Relaxed structures: Pnma YScO3(001) on Ia-3 La2O3(110)

2 cells of YScO3(001) on 1 of La2O3(110), with [1-10] along [1-1-1]; the film is strained by +1.6% and −0.8% in the plane and −0.1% along its normal. The learned potential PET-MAD placed the film on the substrate, for up to three pairs of terminations. DFT then relaxed up to 6 Å on each side of the interface, with the rest of the substrate held and the rest of the film rigid, and the same atoms of each slab alone.

The interface (40 La, 144 O, 28 Sc and 28 Y atoms), relaxed in r2SCAN+rVV10:
240
Lattice="9.8162 0 0 -3.2721 9.2548 0 0 0 51.2" pbc="T T F"
O 0.89 4.561 6.803
La 4.711 0.272 6.859
O 4.1 2.507 6.871
O 7.115 6.402 7.003
La 1.665 2.4 7.091
La 4.948 6.988 7.064
O 2.652 7.501 7.082
La -1.365 4.477 7.249
O -0.659 2.122 7.34
O 2.568 0.045 7.414
La 1.816 5.771 8.579
O 5.628 8.332 8.746
O 5.627 0.937 8.832
O 4.325 5.663 8.786
La -1.796 7.83 8.869
La 4.753 3.272 8.966
O 2.262 3.368 9.111
O 7.13 3.611 9.061
O -0.551 5.779 9.063
La 8.031 1.32 9.177
O 2.236 6.903 10.726
O -0.788 9.168 10.661
La 4.723 7.082 10.758
O -0.532 2.456 10.884
La 4.898 0.006 10.964
La -1.616 4.638 10.964
O 7.094 6.813 11.014
La 1.826 2.185 11.174
O 4.312 2.358 11.174
O 7.343 0.053 11.256
La -1.45 7.966 12.715
O 7.095 3.458 12.786
O 4.314 5.945 12.801
La 8.367 1.421 12.943
O -0.551 5.642 12.876
La 1.822 6.048 12.943
O 2.231 3.675 13.011
O 0.895 0.901 13.101
O 0.895 8.362 13.086
La 4.722 3.602 13.172
O 4.167 9.246 14.647
La 7.994 4.759 14.719
O -2.488 7.166 14.737
O 4.056 2.019 14.858
La 1.636 2.314 14.947
La 4.908 6.941 14.947
O -0.784 2.609 15.037
O 5.649 4.636 15.247
O 2.488 6.716 15.158
La 1.822 9.123 15.175
La 8.367 1.025 16.723
O 2.377 3.726 16.793
O -0.895 5.52 16.808
O 1.041 0.953 16.883
La 4.722 3.207 16.951
La -1.823 7.834 16.951
O 0.551 8.241 17.019
O 5.993 1.169 17.108
O 5.503 7.937 17.094
La 1.45 5.916 17.179
O 8.775 2.271 18.744
La 1.45 2.446 18.726
O 5.76 4.558 18.654
O 2.721 7.071 18.865
La 4.908 0 18.955
O 3.823 2.184 19.044
La -1.636 4.627 18.955
La 5.095 6.809 19.183
O -2.231 6.984 19.165
O 0.784 4.697 19.255
O 1.002 1.298 20.838
La 5.121 3.348 20.79
O 5.978 0.974 20.859
La 8.33 1.409 20.915
O 0.543 8.092 20.856
La 1.814 6.002 20.963
O 7.537 3.775 21.055
O 4.138 5.546 21.056
O 5.502 8.279 21.073
La -1.882 8.209 21.179
O 3.754 2.333 22.42
La 4.659 0.106 22.646
O 0.766 4.626 22.722
O 7.284 6.593 22.932
La 1.513 2.299 22.978
La 4.82 6.837 23.04
O 9.075 1.975 23.12
O 2.473 7.343 23.056
La 8.183 4.356 23.271
O -0.932 9.253 23.288
O 6.481 2.774 23.626
O 3.989 5.03 24.048
La 4.511 2.97 24.648
La 1.68 5.74 24.722
La 7.904 1.095 24.911
La -1.856 7.8 24.852
O 5.512 8.108 25.268
O -0.793 5.611 25.395
O 5.739 0.758 25.741
O 1.877 3.529 25.666
O 0.473 0.936 26.409
O 0.461 7.908 26.405
O 7.763 2.778 26.497
O 3.053 6.112 26.627
O 4.719 3.413 26.914
O -2.11 7.613 27.148
Y 0.023 2.93 27.265
Y 2.487 8.093 27.311
Sc 2.788 4.253 27.41
Sc -0.537 6.296 27.384
Sc 5.964 8.623 27.367
Sc 6.122 1.882 27.45
Y 2.459 0.227 27.728
Y 5.837 5.019 27.895
O 7.461 0.317 28.004
O 0.888 4.937 28.088
O 4.599 0.715 28.48
O 2.19 2.397 28.456
O 7.874 5.34 28.567
O 5.496 7.037 28.586
O 0.513 0.085 29.135
O -0.265 7.599 29.139
O 6.242 3.031 29.166
O 3.841 4.728 29.165
O -0.676 2.648 29.428
O 2.538 7.363 29.47
Y 4.177 2.678 30.027
Y -2.344 7.285 29.983
Y 7.888 0.888 30.208
Sc 1.114 1.812 30.176
Sc 7.75 4.08 30.17
Y 1.308 5.566 30.229
Sc 4.341 6.491 30.177
Sc 1.129 8.753 30.199
O 2.932 0.899 30.823
O 6.208 5.514 30.808
O 5.861 0.59 31.181
O 1.679 3.538 31.178
O -0.666 5.176 31.212
O 4.903 8.175 31.22
O 0.031 1.216 31.82
O 7.478 2.9 31.823
O 3.303 5.844 31.82
O 0.934 7.527 31.823
O 4.581 3.217 32.156
O -1.964 7.844 32.156
Y -0.317 3.239 32.743
Y 2.955 7.866 32.743
Sc 6.035 1.8 32.855
Sc 2.76 4.112 32.854
Sc -0.51 6.427 32.855
Sc 6.033 8.74 32.854
Y 2.566 0.36 32.968
Y 5.838 4.987 32.968
O 7.482 0.379 33.552
O 0.938 5.007 33.552
O 4.589 0.7 33.887
O 2.221 2.382 33.892
O 7.861 5.328 33.887
O 5.494 7.01 33.892
O 0.581 0.068 34.523
O 6.223 3.016 34.525
O 3.853 4.696 34.523
O -0.321 7.644 34.525
O -0.698 2.692 34.861
O 2.574 7.32 34.861
Y 4.203 2.674 35.447
Y -2.341 7.301 35.447
Sc 1.125 1.798 35.56
Sc 7.669 4.115 35.558
Sc 4.396 6.426 35.56
Sc 1.125 8.742 35.558
Y 7.864 0.925 35.668
Y 1.32 5.552 35.668
O 2.944 0.902 36.257
O 6.216 5.53 36.257
O 5.841 0.586 36.59
O 1.665 3.531 36.595
O -0.703 5.213 36.59
O 4.937 8.158 36.595
O 0.031 1.216 37.229
O 7.478 2.9 37.232
O 3.303 5.844 37.229
O 0.934 7.527 37.232
O 4.581 3.217 37.565
O -1.964 7.844 37.565
Y -0.317 3.239 38.151
Y 2.955 7.866 38.151
Sc 6.035 1.8 38.263
Sc 2.76 4.112 38.263
Sc -0.51 6.427 38.263
Sc 6.033 8.74 38.263
Y 2.566 0.36 38.376
Y 5.838 4.987 38.376
O 7.482 0.379 38.96
O 0.938 5.007 38.96
O 4.589 0.7 39.296
O 2.221 2.382 39.301
O 7.861 5.328 39.296
O 5.494 7.01 39.301
O 0.612 0.046 39.906
O 6.185 3.045 39.909
O 3.885 4.673 39.906
O -0.359 7.672 39.909
O -0.702 2.682 40.258
O 2.57 7.31 40.258
Y 4.187 2.663 40.84
Y -2.357 7.291 40.84
Sc 1.088 1.777 40.951
Sc 7.663 4.068 40.952
Sc 4.36 6.404 40.951
Sc 1.119 8.695 40.952
Y 7.872 0.923 41.129
Y 1.328 5.55 41.129
O 2.954 0.909 41.629
O 6.226 5.536 41.629
O 5.788 0.623 41.92
O 1.75 3.486 41.916
O -0.756 5.25 41.92
O 5.022 8.114 41.916
O -0.029 1.142 42.573
O 7.439 2.801 42.573
O 3.243 5.769 42.573
O 0.895 7.428 42.573
O 4.607 3.247 43.37
O -1.937 7.874 43.37
Y -0.357 3.17 43.626
Y 2.916 7.798 43.626
Y 2.651 0.484 43.71
Sc 5.956 1.597 43.656
Sc 2.602 3.969 43.658
Y 5.923 5.111 43.71
Sc -0.588 6.225 43.656
Sc 5.874 8.596 43.658
O 7.49 0.385 44.165
O 0.946 5.012 44.165
O 4.687 0.214 44.43
O 1.725 2.311 44.433
O 7.959 4.841 44.43
O 4.997 6.939 44.433

The strained slab of Pnma YScO3(001) alone (84 O, 28 Sc and 28 Y atoms), relaxed in r2SCAN+rVV10:
140
Lattice="9.8162 0 0 -3.2721 9.2548 0 0 0 32" pbc="T T F"
O 7.187 3.392 7.089
O 3.869 5.737 7.089
O 0.53 1.528 7.241
O 4.205 2.693 7.172
O 1.06 8.094 7.241
Y 2.898 0.844 7.676
O -1.74 8.167 7.675
Sc 6.039 1.942 7.891
Y -0.58 3.314 7.881
Sc 2.885 4.171 7.892
Y 3.116 7.644 7.881
Sc -0.284 6.805 7.985
Sc 6.307 9.085 7.985
Y 5.854 5.027 8.079
O 7.475 0.401 8.183
O 0.953 5.01 8.184
O -1.875 5.413 8.932
O 5.521 7.123 8.931
O 4.637 0.856 9.107
O 2.328 2.487 9.108
O 6.203 3.091 9.563
O 3.914 4.708 9.563
O 0.224 0.148 9.863
O -0.736 2.744 9.946
O -0.138 7.347 9.863
O 2.627 7.307 9.946
Y -2.318 7.349 10.444
Y 4.193 2.674 10.519
Sc 1.152 1.834 10.636
Sc 1.141 8.784 10.633
Sc 7.67 4.17 10.658
Sc 4.441 6.452 10.661
Y 7.931 0.917 10.759
Y 1.29 5.613 10.758
O 2.919 0.875 11.331
O 6.248 5.583 11.307
O 5.881 0.572 11.681
O 1.643 3.564 11.684
O -0.685 5.166 11.711
O 4.891 8.16 11.714
O 0.035 1.23 12.306
O 7.483 2.913 12.309
O 3.308 5.857 12.306
O 0.938 7.54 12.309
O 4.585 3.23 12.642
O -1.959 7.857 12.642
Y -0.313 3.252 13.228
Y 2.959 7.879 13.228
Sc 6.039 1.813 13.34
Sc 2.765 4.125 13.34
Sc -0.505 6.44 13.34
Sc 6.037 8.753 13.34
Y 2.57 0.373 13.453
Y 5.843 5 13.453
O 7.487 0.392 14.037
O 0.943 5.02 14.037
O 4.593 0.713 14.373
O 2.226 2.395 14.378
O 7.865 5.341 14.373
O 5.498 7.022 14.378
O 0.585 0.081 15.009
O 6.228 3.029 15.011
O 3.857 4.709 15.009
O -0.317 7.657 15.011
O -0.694 2.705 15.347
O 2.578 7.332 15.347
Y 4.207 2.687 15.932
Y -2.337 7.314 15.932
Sc 1.129 1.811 16.045
Sc 7.673 4.128 16.044
Sc 4.401 6.439 16.045
Sc 1.129 8.755 16.044
Y 7.868 0.938 16.154
Y 1.324 5.565 16.154
O 2.948 0.915 16.742
O 6.22 5.543 16.742
O 5.846 0.599 17.076
O 1.669 3.544 17.08
O -0.699 5.226 17.076
O 4.942 8.171 17.08
O 0.035 1.23 17.715
O 7.483 2.913 17.718
O 3.308 5.857 17.715
O 0.938 7.54 17.718
O 4.585 3.23 18.05
O -1.959 7.857 18.05
Y -0.313 3.252 18.637
Y 2.959 7.879 18.637
Sc 6.039 1.813 18.749
Sc 2.765 4.125 18.748
Sc -0.505 6.44 18.749
Sc 6.037 8.753 18.748
Y 2.57 0.373 18.862
Y 5.843 5 18.862
O 7.487 0.392 19.446
O 0.943 5.02 19.446
O 4.593 0.713 19.782
O 2.226 2.395 19.787
O 7.865 5.341 19.782
O 5.498 7.022 19.787
O 0.617 0.059 20.392
O 6.189 3.058 20.394
O 3.889 4.686 20.392
O -0.355 7.685 20.394
O -0.698 2.695 20.743
O 2.574 7.323 20.743
Y 4.191 2.676 21.326
Y -2.353 7.304 21.326
Sc 1.092 1.79 21.436
Sc 7.667 4.081 21.438
Sc 4.364 6.417 21.436
Sc 1.123 8.708 21.438
Y 7.876 0.936 21.615
Y 1.332 5.563 21.615
O 2.958 0.922 22.114
O 6.23 5.549 22.114
O 5.793 0.636 22.406
O 1.754 3.499 22.401
O -0.751 5.263 22.406
O 5.026 8.127 22.401
O -0.025 1.155 23.059
O 7.443 2.814 23.059
O 3.247 5.783 23.059
O 0.899 7.441 23.059
O 4.611 3.26 23.856
O -1.933 7.887 23.856
Sc 5.96 1.61 24.142
Y -0.352 3.183 24.112
Sc 2.606 3.982 24.144
Sc -0.584 6.238 24.142
Y 2.92 7.811 24.112
Sc 5.878 8.609 24.144
Y 2.656 0.497 24.195
Y 5.928 5.124 24.195
O 7.495 0.398 24.651
O 0.95 5.025 24.651
O 4.691 0.227 24.915
O 1.729 2.324 24.918
O 7.963 4.854 24.915
O 5.001 6.952 24.918

The interface (40 La, 144 O, 28 Sc and 28 Y atoms), relaxed in r2SCAN+rVV10:
240
Lattice="9.8162 0 0 -3.2721 9.2548 0 0 0 51.2" pbc="T T F"
O 5.573 0.933 6.612
La 1.867 5.608 6.561
O 4.21 5.542 6.744
O 5.866 8.563 6.658
La 4.71 3.201 6.801
La -1.835 7.83 6.769
O -0.43 5.976 6.852
La 7.859 1.274 6.964
O 2.182 3.456 6.965
O 6.941 3.511 7.059
O -0.828 9.176 8.277
O 2.235 6.875 8.442
La 4.751 7.072 8.359
O -0.577 2.401 8.587
La -1.573 4.601 8.582
La 1.604 9.248 8.633
O 7.155 6.83 8.682
O 7.274 0.117 8.929
La 1.767 2.192 8.895
O 4.268 2.349 8.914
O 7.106 3.474 10.505
O 4.337 5.976 10.495
La -1.453 7.955 10.473
O -0.543 5.659 10.616
La 8.341 1.429 10.671
O 2.224 3.686 10.744
La 1.822 6.041 10.672
O 0.886 0.883 10.822
O 0.866 8.359 10.807
La 4.739 3.617 10.88
La 7.994 4.759 12.424
O -2.488 7.166 12.441
O 4.167 9.246 12.352
O 4.056 2.019 12.562
La 1.636 2.314 12.652
O -0.784 2.609 12.742
La 4.908 6.941 12.652
O 2.488 6.716 12.863
La 1.822 9.123 12.88
O 5.649 4.636 12.952
La 8.367 1.025 14.427
O 2.377 3.726 14.498
O -0.895 5.52 14.513
O 1.041 0.953 14.588
La 4.722 3.207 14.656
La -1.823 7.834 14.656
O 0.551 8.241 14.724
O 5.993 1.169 14.813
O 5.503 7.937 14.799
La 1.45 5.916 14.884
O 8.775 2.271 16.449
La 1.45 2.446 16.431
O 5.76 4.558 16.359
O 2.721 7.071 16.57
La 4.908 0 16.66
O 3.823 2.184 16.749
La -1.636 4.627 16.66
La 5.095 6.809 16.888
O -2.231 6.984 16.87
O 0.784 4.697 16.96
La 5.095 3.339 18.435
O 1.041 1.318 18.52
O 0.551 8.085 18.506
O 5.993 1.014 18.595
La 8.367 1.421 18.663
La 1.822 6.048 18.663
O 5.503 8.302 18.731
O 7.439 3.735 18.806
O 4.167 5.529 18.821
La -1.823 8.23 18.892
O 0.899 4.612 20.353
La 4.711 0.141 20.453
O 4.078 2.548 20.492
La 1.645 2.308 20.647
O 7.337 6.63 20.579
La 4.922 6.928 20.669
O 2.508 7.258 20.76
O 9.033 2.078 20.866
La -1.433 4.477 20.854
O -0.924 9.245 20.903
La 1.875 5.678 22.465
O 5.665 0.942 22.557
O 4.358 5.563 22.588
O 5.669 8.341 22.587
La 4.708 3.208 22.746
O 7.057 3.636 22.721
La -1.801 7.819 22.682
O 2.299 3.337 22.79
O -0.531 5.796 22.825
La 8.007 1.286 22.936
O 2.657 0.066 23.889
O -0.444 2.601 24.244
O 2.326 6.966 24.36
La -1.592 4.61 24.492
La 4.726 7.15 24.462
La 1.771 2.03 24.633
La 1.646 9.197 24.595
O 7.128 6.731 25.022
O 7.386 0.138 25.081
O 4.159 2.354 25.168
O -1.244 4.699 26.844
O 1.542 2.777 26.874
O 4.82 7.252 26.873
O 5.204 0.098 26.96
O 2.497 0.196 27.182
Y 7.08 6.639 27.234
Y 3.902 2.071 27.334
O 5.789 4.735 27.267
Y 4.073 9.251 27.411
Sc 7.247 3.414 27.847
Y 0.777 4.641 27.751
Sc 0.759 1.074 27.851
Sc 4.024 5.667 27.853
Sc 0.642 8.068 27.864
O 8.614 1.827 28.102
O 2.045 6.453 28.12
O -0.824 6.784 28.641
O 6.636 8.492 28.617
O 5.737 2.229 28.689
O 3.33 3.872 28.684
O 1.423 1.528 29.602
O 7.466 4.197 29.599
O 4.695 6.135 29.606
O 3.7 8.777 29.631
O 0.85 8.856 29.615
O 0.439 4.16 29.758
Sc 5.546 0.936 30.342
Y 5.324 4.092 30.292
Sc 5.509 7.898 30.328
Y -1.27 8.732 30.314
Sc 2.292 3.238 30.412
Sc -1.052 5.601 30.393
Y -0.813 2.389 30.522
Y 2.466 7.028 30.522
O 4.075 2.346 31.064
O 7.317 6.973 31.052
O 9.319 0.326 31.431
O 6.968 1.984 31.445
O 0.412 6.627 31.443
O 2.752 4.964 31.456
O 1.157 2.67 32.058
O -1.212 4.353 32.061
O 4.429 7.297 32.058
O 2.06 8.98 32.061
O 2.435 0.042 32.394
O 5.707 4.67 32.394
Y 7.353 0.064 32.98
Y 0.809 4.692 32.98
Sc 0.615 0.938 33.092
Sc 7.161 3.253 33.092
Sc 3.887 5.565 33.092
Sc 0.617 7.88 33.092
Y 3.692 1.813 33.205
Y 6.964 6.44 33.205
O 8.609 1.832 33.789
O 2.064 6.46 33.789
O 5.715 2.154 34.125
O 3.348 3.835 34.13
O -0.829 6.781 34.125
O 6.62 8.463 34.13
O 1.707 1.521 34.761
O 7.349 4.469 34.762
O 4.979 6.149 34.761
O 0.805 9.097 34.762
O 0.428 4.145 35.099
O 3.7 8.773 35.099
Y 5.329 4.127 35.684
Y -1.215 8.754 35.684
Sc 5.523 0.94 35.796
Sc 2.251 3.251 35.797
Sc -1.021 5.568 35.796
Sc 5.523 7.879 35.797
Y -0.826 2.378 35.906
Y 2.446 7.005 35.906
O 4.07 2.355 36.494
O 7.342 6.983 36.494
O 9.336 0.356 36.832
O 6.967 2.039 36.827
O 2.791 4.984 36.832
O 0.423 6.667 36.827
O 1.157 2.67 37.467
O -1.212 4.353 37.469
O 4.429 7.297 37.467
O 2.06 8.98 37.469
O 2.435 0.042 37.802
O 5.707 4.67 37.802
Y 7.353 0.064 38.389
Y 0.809 4.692 38.389
Sc 0.615 0.938 38.5
Sc 7.161 3.253 38.501
Sc 3.887 5.565 38.5
Sc 0.617 7.88 38.501
Y 3.692 1.813 38.614
Y 6.964 6.44 38.614
O 8.609 1.832 39.198
O 2.064 6.46 39.198
O 5.715 2.154 39.533
O 3.348 3.835 39.538
O -0.829 6.781 39.533
O 6.62 8.463 39.538
O 1.738 1.499 40.144
O 7.311 4.498 40.146
O 5.011 6.127 40.144
O 0.767 9.125 40.146
O 0.424 4.135 40.495
O 3.696 8.763 40.495
Y 5.313 4.116 41.078
Y -1.231 8.744 41.078
Sc 5.517 0.894 41.189
Sc 2.214 3.23 41.188
Sc -1.027 5.521 41.189
Sc 5.486 7.857 41.188
Y -0.818 2.376 41.367
Y 2.454 7.003 41.367
O 4.08 2.362 41.866
O -2.465 6.989 41.866
O 9.42 0.312 42.153
O 6.915 2.076 42.157
O 2.876 4.939 42.153
O 0.37 6.703 42.157
O 1.097 2.595 42.81
O -1.251 4.254 42.81
O 4.369 7.223 42.81
O 2.021 8.881 42.81
O 2.461 0.072 43.607
O 5.733 4.7 43.607
Sc 0.456 0.794 43.895
Y 3.777 1.937 43.947
Sc 7.082 3.05 43.893
Y 0.77 4.623 43.864
Sc 3.728 5.422 43.895
Y 7.05 6.564 43.947
Sc 0.538 7.678 43.893
Y 4.042 9.251 43.864
O 8.617 1.838 44.403
O 2.072 6.465 44.403
O 5.813 1.667 44.667
O 2.851 3.764 44.67
O -0.731 6.294 44.667
O 6.123 8.392 44.67
